Relaxed structures: Pnnm NiSb2(110) on P6/mmm ZrB2(10-11)

4 cells of NiSb2(110) on 9 of ZrB2(10-11), with [1-11] along [1-543]; the film is strained by +1.1% and +0.8% in the plane and −0.4% along its normal. The learned potential PET-MAD placed the film on the substrate, for up to three pairs of terminations. DFT then relaxed up to 6 Å on each side of the interface, with the rest of the substrate held and the rest of the film rigid, and the same atoms of each slab alone.

The interface (108 B, 24 Ni, 48 Sb and 54 Zr atoms), relaxed in r2SCAN+rVV10:
234
Lattice="-7.9114 4.4825 0 -4.7469 -13.4475 0 0 0 38.4" pbc="T T F"
B -7.91 -10.978 7.456
B -4.745 -10.978 7.456
B -9.492 -6.495 7.456
B -6.327 -6.495 7.456
B -3.163 -6.495 7.456
B -7.91 -2.013 7.456
B -4.745 -2.013 7.456
B -1.581 -2.013 7.456
B -6.327 2.47 7.456
Zr -11.075 -8.394 7.703
Zr -7.911 -8.394 7.703
Zr -4.746 -8.394 7.703
Zr -9.493 -3.911 7.703
Zr -6.329 -3.911 7.703
Zr -3.164 -3.911 7.703
Zr -7.911 0.571 7.703
Zr -4.746 0.571 7.703
Zr -1.582 0.571 7.703
B -9.492 -10.367 7.933
B -6.327 -10.367 7.933
B -11.074 -5.885 7.933
B -7.91 -5.885 7.933
B -4.745 -5.885 7.933
B -9.492 -1.402 7.933
B -6.327 -1.402 7.933
B -3.163 -1.402 7.933
B -7.91 3.08 7.933
B -9.493 -9.221 9.482
B -6.329 -9.221 9.482
B -11.075 -4.738 9.482
B -7.911 -4.738 9.482
B -4.746 -4.738 9.482
B -9.493 -0.256 9.482
B -6.329 -0.256 9.482
B -3.164 -0.256 9.482
B -7.911 4.227 9.482
Zr -7.912 -11.183 9.878
Zr -4.747 -11.183 9.878
Zr -9.494 -6.7 9.878
Zr -6.33 -6.7 9.878
Zr -3.165 -6.7 9.878
Zr -7.912 -2.218 9.878
Zr -4.747 -2.218 9.878
Zr -1.583 -2.218 9.878
Zr -6.33 2.265 9.878
B -11.076 -8.658 10.187
B -7.912 -8.658 10.187
B -4.747 -8.658 10.187
B -9.494 -4.175 10.187
B -6.329 -4.175 10.187
B -3.165 -4.175 10.187
B -7.912 0.307 10.187
B -4.747 0.307 10.187
B -1.583 0.307 10.187
B -6.329 -12.026 11.657
B -11.076 -7.543 11.657
B -7.911 -7.543 11.657
B -4.746 -7.543 11.657
B -9.493 -3.06 11.657
B -6.329 -3.06 11.657
B -3.164 -3.06 11.657
B -7.911 1.422 11.657
B -4.746 1.422 11.657
Zr -9.493 -9.498 12.011
Zr -6.329 -9.498 12.011
Zr -11.076 -5.016 12.011
Zr -7.911 -5.016 12.011
Zr -4.747 -5.016 12.011
Zr -9.493 -0.533 12.011
Zr -6.329 -0.533 12.011
Zr -3.164 -0.533 12.011
Zr -7.911 3.949 12.011
B -7.911 -11.471 12.369
B -4.747 -11.471 12.369
B -9.494 -6.989 12.369
B -6.329 -6.989 12.369
B -3.165 -6.989 12.369
B -7.911 -2.506 12.369
B -4.747 -2.506 12.369
B -1.582 -2.506 12.369
B -6.329 1.976 12.369
B -7.911 -10.354 13.814
B -4.747 -10.354 13.814
B -9.494 -5.872 13.814
B -6.329 -5.872 13.814
B -3.165 -5.872 13.814
B -7.911 -1.389 13.814
B -4.747 -1.389 13.814
B -1.582 -1.389 13.814
B -6.329 3.093 13.814
Zr -6.327 -12.322 14.181
Zr -11.074 -7.838 14.174
Zr -7.916 -7.832 14.18
Zr -4.752 -7.83 14.166
Zr -9.494 -3.35 14.168
Zr -6.332 -3.351 14.185
Zr -3.167 -3.353 14.173
Zr -7.908 1.131 14.182
Zr -4.744 1.128 14.181
B -9.492 -9.794 14.535
B -6.333 -9.786 14.524
B -11.075 -5.309 14.518
B -7.913 -5.308 14.534
B -4.754 -5.307 14.531
B -9.497 -0.823 14.527
B -6.327 -0.827 14.536
B -3.166 -0.829 14.536
B -7.907 3.651 14.536
B -4.739 -13.169 16
B -9.488 -8.677 16.002
B -6.331 -8.667 15.991
B -3.166 -8.668 15.953
B -7.919 -4.193 16.009
B -4.756 -4.192 15.998
B -1.587 -4.191 15.997
B -6.324 0.291 16.003
B -3.157 0.277 16.017
Zr -7.895 -10.633 16.333
Zr -4.743 -10.643 16.316
Zr -9.506 -6.152 16.342
Zr -3.173 -6.148 16.343
Zr -7.926 -1.664 16.34
Zr -1.573 -1.674 16.341
Zr -6.352 -6.141 16.352
Zr -4.744 -1.67 16.359
Zr -6.316 2.805 16.363
B -11.07 -8.118 16.705
B -7.911 -8.099 16.727
B -4.753 -8.097 16.671
B -9.495 -3.622 16.686
B -6.345 -3.633 16.725
B -3.177 -3.624 16.698
B -4.734 0.843 16.735
B -1.571 0.835 16.715
B -7.907 0.855 16.709
B -11.091 -6.976 18.146
B -4.763 -6.951 18.105
B -6.342 -2.477 18.12
B -3.174 -2.479 18.141
B -6.298 -11.479 18.151
B -7.924 -6.949 18.201
B -9.521 -2.507 18.15
B -7.902 1.998 18.152
B -4.718 1.977 18.16
Zr -3.16 -8.928 18.372
Zr -12.617 -8.943 18.535
Zr -9.478 -8.891 18.507
Zr -6.273 -8.931 18.483
Zr -4.745 -4.411 18.505
Zr -1.625 -4.42 18.494
Zr -6.358 0.008 18.506
Zr -7.949 -4.444 18.578
Zr -3.145 0.05 18.575
B -7.879 -10.935 18.738
B -4.727 -10.938 18.778
B -6.353 -6.453 18.831
B -3.188 -6.407 18.819
B -7.948 -1.977 18.761
B -1.583 -1.943 18.755
B -9.57 -6.398 18.864
B -4.76 -1.904 18.856
B -6.279 2.564 18.863
Ni -6.413 -2.601 20.164
Ni -6.008 -11.67 20.304
Ni -8.237 1.938 20.259
Sb -4.304 -7.727 20.645
Ni -3.378 -5.377 20.718
Ni -4.541 -0.932 20.704
Sb -7.745 -9.904 20.831
Ni -6.856 -7.412 20.783
Ni -10.41 -9.716 20.864
Ni -10.623 -5.27 20.851
Sb -2.846 -2.83 20.948
Sb -8.647 -1.402 20.915
Sb -5.833 1.256 20.963
Sb -6.095 -4.974 21.103
Sb -9.447 -7.342 21.244
Sb -0.143 -0.26 21.453
Sb -4.549 -10.63 22.403
Sb -3.093 0.434 22.402
Sb -9.413 -3.944 22.551
Sb -6.009 -1.679 22.571
Sb -7.857 0.648 23.104
Sb -6.231 -8.297 23.208
Sb -3.112 -6.053 23.213
Sb -9.461 -10.563 23.268
Sb -6.241 -4.931 24.202
Sb -3.059 -2.705 24.169
Sb -9.405 -7.21 24.256
Sb -7.857 4.022 24.334
Ni -7.947 -9.246 24.827
Ni -11.925 -6.991 24.773
Ni -4.818 -6.988 24.826
Ni -8.746 -4.778 24.805
Ni -5.583 -2.543 24.826
Ni -9.541 -0.286 24.822
Ni -2.452 -0.278 24.802
Ni -6.432 1.952 24.84
Sb -6.527 -11.292 25.361
Sb -3.363 -9.051 25.361
Sb -8.11 -2.327 25.361
Sb -4.945 -0.086 25.361
Sb -9.682 -10.19 26.485
Sb -6.518 -7.948 26.485
Sb -3.353 -5.707 26.485
Sb -8.1 1.017 26.485
Sb -11.287 -7.911 27.118
Sb -8.123 -5.67 27.118
Sb -4.958 -3.428 27.118
Sb -1.794 -1.187 27.118
Sb -6.556 -11.252 28.344
Sb -3.391 -9.01 28.344
Sb -8.138 -2.287 28.344
Sb -4.974 -0.045 28.344
Ni -5.911 -8.809 28.727
Ni -9.846 -6.593 28.694
Ni -2.746 -6.568 28.727
Ni -6.682 -4.352 28.694
Ni -3.517 -2.111 28.694
Ni -0.353 0.131 28.694
Ni -7.493 0.156 28.727
Ni -4.328 2.397 28.727
Sb -8.4 -8.645 29.46
Sb -5.236 -6.403 29.46
Sb -2.071 -4.162 29.46
Sb -6.818 2.562 29.46
Sb -11.527 -7.577 30.383
Sb -8.363 -5.336 30.383
Sb -5.198 -3.094 30.383
Sb -2.033 -0.853 30.383
Sb -5.286 -9.692 30.98
Sb -10.033 -2.968 30.98
Sb -6.869 -0.727 30.98
Sb -3.704 1.515 30.98

The strained slab of Pnnm NiSb2(110) alone (24 Ni and 48 Sb atoms), relaxed in r2SCAN+rVV10:
72
Lattice="-7.9114 4.4825 0 -4.7469 -13.4475 0 0 0 24" pbc="T T F"
Sb -7.578 -9.855 6.687
Sb -4.414 -7.614 6.687
Sb -9.161 -0.89 6.687
Sb -5.996 1.351 6.687
Ni -6.175 -11.847 7.343
Ni -10.054 -9.695 7.291
Ni -6.889 -7.454 7.291
Ni -3.725 -5.213 7.291
Ni -10.922 -5.124 7.343
Ni -7.757 -2.882 7.343
Ni -4.593 -0.641 7.343
Ni -8.472 1.511 7.291
Sb -9.44 -7.202 7.492
Sb -6.275 -4.96 7.492
Sb -3.111 -2.719 7.491
Sb -7.857 4.005 7.492
Sb -4.665 -10.627 8.806
Sb -9.412 -3.903 8.806
Sb -6.247 -1.662 8.806
Sb -3.083 0.579 8.806
Sb -9.41 -10.579 9.481
Sb -6.246 -8.338 9.481
Sb -3.082 -6.096 9.481
Sb -7.828 0.627 9.481
Sb -9.413 -7.205 10.413
Sb -6.248 -4.963 10.413
Sb -3.084 -2.722 10.413
Sb -7.83 4.002 10.413
Ni -7.977 -9.251 11.124
Ni -11.932 -7.011 11.096
Ni -4.812 -7.009 11.124
Ni -8.768 -4.77 11.096
Ni -5.603 -2.529 11.096
Ni -9.559 -0.286 11.124
Ni -2.439 -0.287 11.096
Ni -6.395 1.956 11.124
Sb -6.538 -11.294 11.661
Sb -3.374 -9.053 11.661
Sb -8.12 -2.329 11.661
Sb -4.956 -0.088 11.661
Sb -9.693 -10.192 12.784
Sb -6.529 -7.951 12.784
Sb -3.364 -5.71 12.784
Sb -8.111 1.014 12.784
Sb -11.298 -7.913 13.417
Sb -8.134 -5.672 13.417
Sb -4.969 -3.431 13.417
Sb -1.805 -1.19 13.417
Sb -6.567 -11.254 14.643
Sb -3.402 -9.013 14.643
Sb -8.149 -2.289 14.643
Sb -4.985 -0.048 14.643
Ni -5.922 -8.812 15.026
Ni -9.857 -6.596 14.993
Ni -2.757 -6.571 15.026
Ni -6.693 -4.354 14.993
Ni -3.528 -2.113 14.993
Ni -0.364 0.128 14.993
Ni -7.504 0.153 15.026
Ni -4.339 2.394 15.026
Sb -8.411 -8.647 15.759
Sb -5.247 -6.406 15.759
Sb -2.082 -4.165 15.759
Sb -6.829 2.559 15.759
Sb -11.538 -7.58 16.682
Sb -8.373 -5.338 16.682
Sb -5.209 -3.097 16.682
Sb -2.044 -0.856 16.682
Sb -5.297 -9.694 17.279
Sb -10.044 -2.971 17.279
Sb -6.88 -0.729 17.279
Sb -3.715 1.512 17.279

The interface (108 B, 24 Ni, 48 Sb and 54 Zr atoms), relaxed in r2SCAN+rVV10:
234
Lattice="-7.9114 4.4825 0 -4.7469 -13.4475 0 0 0 38.4" pbc="T T F"
B -7.91 -10.978 7.193
B -4.745 -10.978 7.193
B -9.492 -6.495 7.193
B -6.327 -6.495 7.193
B -3.163 -6.495 7.193
B -7.91 -2.013 7.193
B -4.745 -2.013 7.193
B -1.581 -2.013 7.193
B -6.327 2.47 7.193
Zr -11.075 -8.394 7.44
Zr -7.911 -8.394 7.44
Zr -4.746 -8.394 7.44
Zr -9.493 -3.911 7.44
Zr -6.329 -3.911 7.44
Zr -3.164 -3.911 7.44
Zr -7.911 0.571 7.44
Zr -4.746 0.571 7.44
Zr -1.582 0.571 7.44
B -9.492 -10.367 7.67
B -6.327 -10.367 7.67
B -11.074 -5.885 7.67
B -7.91 -5.885 7.67
B -4.745 -5.885 7.67
B -9.492 -1.402 7.67
B -6.327 -1.402 7.67
B -3.163 -1.402 7.67
B -7.91 3.08 7.67
B -9.493 -9.221 9.219
B -6.329 -9.221 9.219
B -11.075 -4.738 9.219
B -7.911 -4.738 9.219
B -4.746 -4.738 9.219
B -9.493 -0.256 9.219
B -6.329 -0.256 9.219
B -3.164 -0.256 9.219
B -7.911 4.227 9.219
Zr -7.912 -11.183 9.615
Zr -4.747 -11.183 9.615
Zr -9.494 -6.7 9.615
Zr -6.33 -6.7 9.615
Zr -3.165 -6.7 9.615
Zr -7.912 -2.218 9.615
Zr -4.747 -2.218 9.615
Zr -1.583 -2.218 9.615
Zr -6.33 2.265 9.615
B -11.076 -8.658 9.924
B -7.912 -8.658 9.924
B -4.747 -8.658 9.924
B -9.494 -4.175 9.924
B -6.329 -4.175 9.924
B -3.165 -4.175 9.924
B -7.912 0.307 9.924
B -4.747 0.307 9.924
B -1.583 0.307 9.924
B -6.329 -12.026 11.394
B -11.076 -7.543 11.394
B -7.911 -7.543 11.394
B -4.746 -7.543 11.394
B -9.493 -3.06 11.394
B -6.329 -3.06 11.394
B -3.164 -3.06 11.394
B -7.911 1.422 11.394
B -4.746 1.422 11.394
Zr -9.493 -9.498 11.749
Zr -6.329 -9.498 11.749
Zr -11.076 -5.016 11.749
Zr -7.911 -5.016 11.749
Zr -4.747 -5.016 11.749
Zr -9.493 -0.533 11.749
Zr -6.329 -0.533 11.749
Zr -3.164 -0.533 11.749
Zr -7.911 3.949 11.749
B -7.911 -11.471 12.106
B -4.747 -11.471 12.106
B -9.494 -6.989 12.106
B -6.329 -6.989 12.106
B -3.165 -6.989 12.106
B -7.911 -2.506 12.106
B -4.747 -2.506 12.106
B -1.582 -2.506 12.106
B -6.329 1.976 12.106
B -7.911 -10.354 13.552
B -4.747 -10.354 13.552
B -9.494 -5.872 13.552
B -6.329 -5.872 13.552
B -3.165 -5.872 13.552
B -7.911 -1.389 13.552
B -4.747 -1.389 13.552
B -1.582 -1.389 13.552
B -6.329 3.093 13.552
Zr -6.327 -12.319 13.919
Zr -11.08 -7.84 13.921
Zr -7.912 -7.839 13.92
Zr -4.751 -7.837 13.912
Zr -9.494 -3.359 13.9
Zr -6.326 -3.358 13.911
Zr -3.166 -3.35 13.92
Zr -7.916 1.134 13.909
Zr -4.748 1.13 13.911
B -9.497 -9.791 14.275
B -6.331 -9.791 14.271
B -11.081 -5.309 14.262
B -7.906 -5.313 14.271
B -4.749 -5.307 14.271
B -9.498 -0.823 14.263
B -6.33 -0.821 14.257
B -3.162 -0.829 14.277
B -7.916 3.656 14.274
B -3.166 -8.683 15.727
B -7.901 -4.206 15.736
B -1.586 -4.183 15.736
B -6.333 0.291 15.727
B -3.165 0.293 15.747
B -4.747 -13.157 15.765
B -9.497 -8.666 15.765
B -6.333 -8.666 15.755
B -4.744 -4.197 15.762
Zr -9.494 -6.148 16.048
Zr -7.902 -1.673 16.039
Zr -7.918 -10.626 16.064
Zr -4.747 -10.616 16.074
Zr -3.167 -6.151 16.051
Zr -6.319 -6.145 16.093
Zr -4.757 -1.667 16.07
Zr -1.586 -1.669 16.107
Zr -6.342 2.829 16.078
B -4.751 -8.102 16.448
B -9.485 -3.65 16.413
B -7.923 0.861 16.434
B -4.757 0.855 16.432
B -11.079 -8.105 16.473
B -7.918 -8.093 16.477
B -6.327 -3.64 16.456
B -3.162 -3.627 16.471
B -1.58 0.85 16.466
B -9.484 -2.47 17.726
B -4.77 1.982 17.837
B -6.325 -11.442 17.873
B -11.06 -6.969 17.936
B -4.729 -6.977 17.91
B -6.346 -2.518 17.885
B -3.161 -2.472 17.919
B -7.925 1.974 17.907
B -7.92 -6.935 17.953
Zr -11.052 -4.428 18.236
Zr -6.348 0.062 18.225
Zr -4.754 -13.401 18.335
Zr -6.373 -8.884 18.271
Zr -7.937 -4.462 18.303
Zr -4.708 -4.414 18.349
Zr -9.476 -0.014 18.254
Zr -3.151 0.019 18.277
B -7.936 -10.896 18.411
Zr -9.508 -8.914 18.352
B -7.907 -1.935 18.443
B -4.757 -10.922 18.475
B -9.505 -6.374 18.491
B -6.282 -6.405 18.541
B -3.147 -6.399 18.456
B -4.754 -1.932 18.466
B -6.34 2.504 18.482
B -1.581 -1.954 18.651
Sb -9.614 -2.646 20.165
Sb -8.22 -11.447 20.504
Sb -4.764 -9.941 20.532
Ni -1.387 -1.043 20.548
Sb -5.61 -1.439 20.563
Sb -5.381 -5.994 20.847
Sb -6.581 2.967 20.759
Sb -8.181 -8.118 21.017
Sb -2.087 -3.554 20.993
Ni -10.669 -8.116 21.697
Ni -4.555 -3.45 21.731
Ni -3.67 -8.038 21.771
Ni -7.663 -5.746 21.835
Ni -5.248 0.904 21.823
Ni -8.538 -1.154 21.875
Sb -5.317 -12.487 22.038
Ni -6.754 -10.21 21.978
Sb -10.104 -5.64 22.274
Sb -7.096 -3.372 22.323
Sb -3.372 -0.983 22.263
Sb -7.007 0.09 23.445
Sb -8.579 -11.165 23.535
Sb -5.403 -8.817 23.547
Sb -10.242 -2.174 23.463
Sb -10.194 -8.86 24.027
Sb -3.915 -4.343 24.021
Sb -7.052 -6.578 24.101
Sb -8.621 2.355 24.121
Sb -5.456 -12.232 25.09
Sb -10.212 -5.508 25.176
Sb -7.034 -3.237 25.22
Sb -3.864 -1.012 25.204
Ni -4.798 -9.791 25.745
Ni -8.756 -7.551 25.748
Ni -5.591 -5.31 25.748
Ni -9.545 -3.068 25.745
Ni -2.427 -3.068 25.748
Ni -6.38 -0.826 25.745
Ni -3.215 1.415 25.745
Ni -7.173 3.655 25.748
Sb -7.306 -9.6 26.387
Sb -4.141 -7.359 26.387
Sb -8.888 -0.635 26.387
Sb -5.724 1.606 26.387
Sb -10.469 -8.487 27.405
Sb -7.304 -6.246 27.405
Sb -4.14 -4.004 27.405
Sb -0.975 -1.763 27.405
Sb -4.164 -10.693 28.023
Sb -8.911 -3.97 28.023
Sb -5.746 -1.728 28.023
Sb -2.582 0.513 28.023
Sb -7.302 -9.61 29.304
Sb -4.138 -7.369 29.304
Sb -8.885 -0.645 29.304
Sb -5.72 1.596 29.304
Ni -5.849 -11.672 29.613
Ni -9.825 -9.402 29.581
Ni -6.66 -7.16 29.581
Ni -10.596 -4.948 29.613
Ni -3.495 -4.919 29.581
Ni -7.431 -2.707 29.613
Ni -4.267 -0.466 29.613
Ni -8.242 1.805 29.581
Sb -9.154 -6.985 30.409
Sb -5.99 -4.744 30.409
Sb -2.825 -2.502 30.409
Sb -7.572 4.221 30.409
Sb -4.142 -10.733 31.258
Sb -8.889 -4.009 31.258
Sb -5.724 -1.768 31.258
Sb -2.56 0.473 31.258

The strained slab of Pnnm NiSb2(110) alone (24 Ni and 48 Sb atoms), relaxed in r2SCAN+rVV10:
72
Lattice="-7.9114 4.4825 0 -4.7469 -13.4475 0 0 0 25.6" pbc="T T F"
Sb -8.595 -11.19 7.281
Sb -10.177 -2.225 7.281
Sb -4.63 -10.064 7.617
Sb -6.212 -1.101 7.617
Sb -8.405 -8.191 8.163
Sb -5.126 -5.875 8.182
Sb -2.076 -3.709 8.163
Sb -6.708 3.09 8.182
Ni -10.893 -7.908 8.91
Ni -7.603 -5.844 8.892
Ni -4.564 -3.425 8.91
Ni -1.274 -1.362 8.892
Ni -6.917 -10.24 8.952
Ni -3.71 -7.976 8.958
Ni -8.499 -1.275 8.952
Ni -5.293 0.989 8.959
Sb -5.539 -12.36 9.32
Sb -10.073 -5.487 9.322
Sb -7.122 -3.395 9.32
Sb -3.743 -1.005 9.322
Sb -8.619 -11.145 10.583
Sb -5.463 -8.904 10.556
Sb -10.201 -2.18 10.583
Sb -7.045 0.06 10.556
Sb -10.233 -8.834 11.126
Sb -3.904 -4.351 11.126
Sb -7.044 -6.636 11.157
Sb -8.626 2.329 11.157
Sb -5.465 -12.227 12.232
Sb -10.209 -5.502 12.238
Sb -7.047 -3.262 12.232
Sb -3.88 -1.02 12.238
Ni -4.806 -9.807 12.823
Ni -8.764 -7.566 12.827
Ni -5.599 -5.325 12.827
Ni -9.552 -3.083 12.823
Ni -2.434 -3.084 12.827
Ni -6.388 -0.842 12.823
Ni -3.223 1.4 12.823
Ni -7.181 3.64 12.827
Sb -7.314 -9.615 13.466
Sb -4.149 -7.374 13.466
Sb -8.896 -0.65 13.466
Sb -5.732 1.591 13.466
Sb -10.477 -8.502 14.483
Sb -7.312 -6.261 14.483
Sb -4.147 -4.02 14.483
Sb -0.983 -1.778 14.483
Sb -4.172 -10.709 15.102
Sb -8.919 -3.985 15.102
Sb -5.754 -1.744 15.102
Sb -2.59 0.498 15.102
Sb -7.31 -9.625 16.382
Sb -4.146 -7.384 16.382
Sb -8.893 -0.66 16.382
Sb -5.728 1.581 16.382
Ni -5.857 -11.688 16.692
Ni -9.832 -9.417 16.66
Ni -6.668 -7.176 16.66
Ni -10.604 -4.964 16.692
Ni -3.503 -4.934 16.66
Ni -7.439 -2.722 16.692
Ni -4.275 -0.481 16.692
Ni -8.25 1.789 16.66
Sb -9.162 -7 17.488
Sb -5.998 -4.759 17.488
Sb -2.833 -2.518 17.488
Sb -7.58 4.206 17.488
Sb -4.15 -10.748 18.337
Sb -8.897 -4.024 18.337
Sb -5.732 -1.783 18.337
Sb -2.568 0.458 18.337

The interface (108 B, 24 Ni, 48 Sb and 54 Zr atoms), relaxed in r2SCAN+rVV10:
234
Lattice="-7.9114 4.4825 0 -4.7469 -13.4475 0 0 0 38.4" pbc="T T F"
B -7.91 -10.978 7.312
B -4.745 -10.978 7.312
B -9.492 -6.495 7.312
B -6.327 -6.495 7.312
B -3.163 -6.495 7.312
B -7.91 -2.013 7.312
B -4.745 -2.013 7.312
B -1.581 -2.013 7.312
B -6.327 2.47 7.312
Zr -11.075 -8.394 7.559
Zr -7.911 -8.394 7.559
Zr -4.746 -8.394 7.559
Zr -9.493 -3.911 7.559
Zr -6.329 -3.911 7.559
Zr -3.164 -3.911 7.559
Zr -7.911 0.571 7.559
Zr -4.746 0.571 7.559
Zr -1.582 0.571 7.559
B -9.492 -10.367 7.789
B -6.327 -10.367 7.789
B -11.074 -5.885 7.789
B -7.91 -5.885 7.789
B -4.745 -5.885 7.789
B -9.492 -1.402 7.789
B -6.327 -1.402 7.789
B -3.163 -1.402 7.789
B -7.91 3.08 7.789
B -9.493 -9.221 9.338
B -6.329 -9.221 9.338
B -11.075 -4.738 9.338
B -7.911 -4.738 9.338
B -4.746 -4.738 9.338
B -9.493 -0.256 9.338
B -6.329 -0.256 9.338
B -3.164 -0.256 9.338
B -7.911 4.227 9.338
Zr -7.912 -11.183 9.734
Zr -4.747 -11.183 9.734
Zr -9.494 -6.7 9.734
Zr -6.33 -6.7 9.734
Zr -3.165 -6.7 9.734
Zr -7.912 -2.218 9.734
Zr -4.747 -2.218 9.734
Zr -1.583 -2.218 9.734
Zr -6.33 2.265 9.734
B -11.076 -8.658 10.043
B -7.912 -8.658 10.043
B -4.747 -8.658 10.043
B -9.494 -4.175 10.043
B -6.329 -4.175 10.043
B -3.165 -4.175 10.043
B -7.912 0.307 10.043
B -4.747 0.307 10.043
B -1.583 0.307 10.043
B -6.329 -12.026 11.513
B -11.076 -7.543 11.513
B -7.911 -7.543 11.513
B -4.746 -7.543 11.513
B -9.493 -3.06 11.513
B -6.329 -3.06 11.513
B -3.164 -3.06 11.513
B -7.911 1.422 11.513
B -4.746 1.422 11.513
Zr -9.493 -9.498 11.868
Zr -6.329 -9.498 11.868
Zr -11.076 -5.016 11.868
Zr -7.911 -5.016 11.868
Zr -4.747 -5.016 11.868
Zr -9.493 -0.533 11.868
Zr -6.329 -0.533 11.868
Zr -3.164 -0.533 11.868
Zr -7.911 3.949 11.868
B -7.911 -11.471 12.225
B -4.747 -11.471 12.225
B -9.494 -6.989 12.225
B -6.329 -6.989 12.225
B -3.165 -6.989 12.225
B -7.911 -2.506 12.225
B -4.747 -2.506 12.225
B -1.582 -2.506 12.225
B -6.329 1.976 12.225
B -7.911 -10.354 13.671
B -4.747 -10.354 13.671
B -9.494 -5.872 13.671
B -6.329 -5.872 13.671
B -3.165 -5.872 13.671
B -7.911 -1.389 13.671
B -4.747 -1.389 13.671
B -1.582 -1.389 13.671
B -6.329 3.093 13.671
Zr -6.326 -12.316 14.038
Zr -11.082 -7.835 14.035
Zr -7.911 -7.838 14.028
Zr -4.747 -7.837 14.045
Zr -9.503 -3.352 14.037
Zr -6.332 -3.352 14.023
Zr -3.164 -3.351 14.025
Zr -7.91 1.134 14.034
Zr -4.749 1.131 14.034
B -9.495 -9.788 14.383
B -6.325 -9.794 14.396
B -11.084 -5.307 14.396
B -7.916 -5.307 14.384
B -4.748 -5.308 14.38
B -9.497 -0.824 14.387
B -6.331 -0.823 14.384
B -3.165 -0.821 14.381
B -7.912 3.658 14.389
B -4.75 -4.192 15.835
B -4.746 -13.152 15.869
B -9.492 -8.674 15.851
B -6.323 -8.677 15.876
B -3.17 -8.67 15.892
B -7.925 -4.188 15.855
B -1.582 -4.188 15.855
B -6.327 0.294 15.869
B -3.167 0.297 15.851
Zr -7.907 -10.63 16.187
Zr -4.749 -10.636 16.234
Zr -9.506 -6.139 16.17
Zr -6.33 -6.148 16.18
Zr -3.176 -6.141 16.208
Zr -7.919 -1.661 16.181
Zr -4.749 -1.658 16.176
Zr -1.585 -1.667 16.185
Zr -6.324 2.828 16.199
B -6.348 -3.627 16.526
B -11.079 -8.105 16.579
B -7.902 -8.112 16.551
B -4.751 -8.111 16.596
B -9.501 -3.622 16.591
B -3.171 -3.616 16.562
B -7.898 0.852 16.565
B -4.753 0.858 16.578
B -1.59 0.856 16.576
B -7.919 -6.923 17.89
B -6.34 -2.454 17.874
B -11.062 -6.97 18.05
B -4.766 -6.975 18.05
B -3.182 -2.474 18.013
B -7.897 1.983 17.983
B -6.355 -11.457 18.059
B -9.48 -2.489 18.061
B -4.733 1.995 18.079
Zr -9.446 -8.885 18.349
Zr -4.799 -4.391 18.306
Zr -3.175 0.061 18.335
Zr -4.765 -13.4 18.374
Zr -6.319 -8.938 18.442
Zr -7.909 -4.436 18.388
Zr -1.585 -4.426 18.355
Zr -3.161 -8.91 18.468
Zr -6.332 0.031 18.466
B -9.496 -6.412 18.569
B -6.347 -6.418 18.644
B -3.172 -6.447 18.617
B -7.899 -1.918 18.631
B -4.757 -1.913 18.609
B -1.577 -1.946 18.601
B -6.338 2.517 18.615
B -4.748 -10.953 18.729
B -7.909 -10.911 18.655
Sb -6.27 -2.562 20.342
Sb -7.778 -7.221 20.403
Sb -10.973 -9.737 20.607
Sb -3.437 -5.328 20.587
Sb -1.541 -2.722 20.784
Sb -4.674 -11.637 20.995
Sb -9.461 -4.867 21.055
Sb -3.177 -0.433 21.241
Sb -7.697 -10.577 21.886
Sb -4.599 -8.352 21.876
Sb -6.188 0.559 21.954
Sb -9.235 -1.607 22.465
Ni -7.103 -8.168 22.738
Ni -11.057 -6.003 22.693
Ni -7.95 -3.743 22.819
Ni -1.571 0.821 22.765
Ni -5.5 2.966 22.799
Ni -3.908 -5.98 22.892
Ni -4.784 -1.4 22.896
Ni -8.626 0.852 22.925
Sb -9.596 -8.03 23.34
Sb -6.423 -5.744 23.305
Sb -3.365 -3.471 23.385
Sb -8.014 3.263 23.366
Sb -4.875 -11.315 24.435
Sb -9.653 -4.712 24.435
Sb -6.46 -2.42 24.431
Sb -3.259 -0.109 24.46
Sb -6.474 -9.034 25.019
Sb -3.26 -6.86 25.087
Sb -8.022 -0.093 25.131
Sb -4.882 2.163 25.054
Sb -9.652 -7.91 26.207
Sb -6.488 -5.668 26.207
Sb -3.323 -3.427 26.207
Sb -8.07 3.296 26.207
Ni -8.2 -9.959 26.743
Ni -5.036 -7.718 26.743
Ni -9.783 -0.994 26.743
Ni -6.618 1.247 26.743
Ni -12.168 -7.708 26.769
Ni -9.003 -5.467 26.769
Ni -5.839 -3.226 26.769
Ni -2.674 -0.985 26.769
Sb -6.765 -11.998 27.445
Sb -3.6 -9.757 27.445
Sb -8.347 -3.033 27.445
Sb -5.183 -0.792 27.445
Sb -6.772 -8.621 28.394
Sb -3.608 -6.38 28.394
Sb -8.355 0.344 28.394
Sb -5.19 2.585 28.394
Sb -11.548 -8.585 29.061
Sb -8.384 -6.344 29.061
Sb -5.219 -4.103 29.061
Sb -2.054 -1.862 29.061
Sb -6.764 -11.999 30.347
Sb -3.599 -9.758 30.347
Sb -8.346 -3.034 30.347
Sb -5.182 -0.793 30.347
Ni -10.037 -7.365 30.525
Ni -6.873 -5.124 30.525
Ni -3.708 -2.882 30.525
Ni -0.544 -0.641 30.525
Ni -6.151 -9.509 30.6
Ni -2.987 -7.268 30.6
Ni -7.734 -0.544 30.6
Ni -4.569 1.697 30.6
Sb -8.633 -9.356 31.15
Sb -5.469 -7.115 31.15
Sb -2.304 -4.873 31.15
Sb -7.051 1.85 31.15
